Relaxed structures from a DFT study of atomic Cl adsorbed on fluorinated bixbyite Y2O3(111), with 3.1 bridging F per nm²

They can include metastable forms and reference structures, such as a clean host or a free molecule. Learned potentials proposed many of the starting structures, and made any amorphous part.

A slab (ClF12O66Y48, net moment 1 μB), relaxed in r2SCAN+rVV10 with the first 43 atoms held:
127
Lattice="14.9658 0 0 -7.4829 12.9608 0 0 0 26" pbc="T T F"
F 4.047 0.017 5.001
F 12.923 3.493 5
F 5.474 9.456 5.006
F 0.049 6.609 5.212
F -1.782 9.61 5.212
F 1.732 9.696 5.212
O 3.622 6.319 5.573
O -3.82 6.661 5.574
O 0.197 12.935 5.573
O 10.936 0.109 5.799
O 9.258 3.16 5.781
O 2.113 3.43 5.799
O 5.593 3.358 5.781
O 7.597 6.435 5.781
O 9.4 9.412 5.8
Y -1.974 5.538 6.064
Y 3.67 8.479 6.064
Y -1.698 11.896 6.064
Y 3.773 2.04 6.223
Y 7.346 2.067 6.154
Y 11.31 2.242 6.223
Y 9.499 5.325 6.154
Y 5.602 5.561 6.154
Y 7.366 8.671 6.223
Y 0 8.637 6.348
Y 1.764 5.469 6.401
Y -3.626 8.694 6.401
Y 1.86 11.75 6.401
Y 0.272 2.369 6.498
Y -5.563 11.536 6.499
Y 5.291 12.004 6.497
O 1.866 0.789 6.745
O 13.347 1.215 6.743
O 7.237 10.947 6.746
O 5.519 0.789 7.097
O 11.52 4.381 7.097
O -0.263 4.499 7.071
O 5.409 7.783 7.095
O 3.713 10.479 7.072
O -3.451 10.934 7.072
O -1.658 7.551 7.281
O 1.77 7.746 7.28
O -0.112 10.617 7.281
O 7.584 2.323 8.304
O 5.713 5.232 8.307
O 9.17 5.41 8.316
O 11.034 1.944 8.46
O 3.656 2.432 8.459
O 7.767 8.582 8.466
O 2.044 5.147 8.616
O -4.04 8.615 8.617
O 1.993 12.138 8.613
O 0.247 2.14 8.715
O -5.751 11.677 8.712
O 5.495 12.101 8.715
Y 2.119 0.936 9.092
Y 13.095 1.361 9.093
Y 7.238 10.66 9.093
Y 5.636 1.342 9.187
Y 10.99 4.215 9.196
Y 5.838 7.413 9.188
Y 0.003 4.319 9.294
Y -3.742 10.796 9.291
Y 3.729 10.792 9.287
Y 9.142 1.206 9.44
Y 7.489 4.33 9.374
Y 3.978 4.428 9.463
Y 1.879 7.279 9.507
Y 9.342 7.31 9.497
Y -2.103 7.691 9.504
Y 0.221 10.922 9.514
O -0.223 6.48 9.879
O 1.972 9.507 9.881
O -1.761 9.912 9.889
O 4.031 0.026 9.985
O 12.933 3.476 9.996
O 5.479 9.465 9.978
O 7.203 0.044 10.169
O 11.324 6.222 10.179
O 3.938 6.686 10.172
O 5.795 3.227 10.388
O 9.279 3.363 10.381
O 7.389 6.353 10.404
O 13.188 0.868 11.324
O 1.65 1.107 11.325
O 7.615 10.998 11.322
O 9.555 0.814 11.546
O 0.268 4.118 11.509
O -4.077 10.697 11.484
O 3.757 11.12 11.501
O 3.448 4.264 11.56
O 9.49 7.872 11.597
O 1.639 7.447 11.831
O -1.814 7.805 11.825
O 0.194 10.619 11.844
Y -0.206 6.236 12.117
Y 2.171 9.627 12.116
Y -2.007 10.02 12.138
Y -1.766 3.16 12.203
Y 5.613 9.868 12.177
Y -3.873 12.913 12.188
Y 0.005 0.005 12.252
O 9.408 5.146 12.436
Y 3.648 6.416 12.398
Y -3.679 6.666 12.43
Y 0.082 12.854 12.397
Y 11.333 0.11 12.547
Y 9.355 2.882 12.503
Y 1.958 3.092 12.548
Y 5.457 3.319 12.535
Y 7.603 6.631 12.579
Y 9.191 9.744 12.565
O -2.076 5.203 12.814
O 4.019 8.553 12.804
O -1.953 12.15 12.81
O 7.337 2.128 12.895
O 5.707 5.499 12.896
O 7.265 8.719 13.015
O 3.804 1.976 13.059
O 11.366 2.257 13.074
F -0.059 2.035 13.396
F 5.748 11.894 13.394
F -5.698 12.011 13.406
F 1.885 5.212 13.544
F -3.73 8.908 13.471
F 2.024 11.986 13.55
Cl 9.489 6.308 14.641
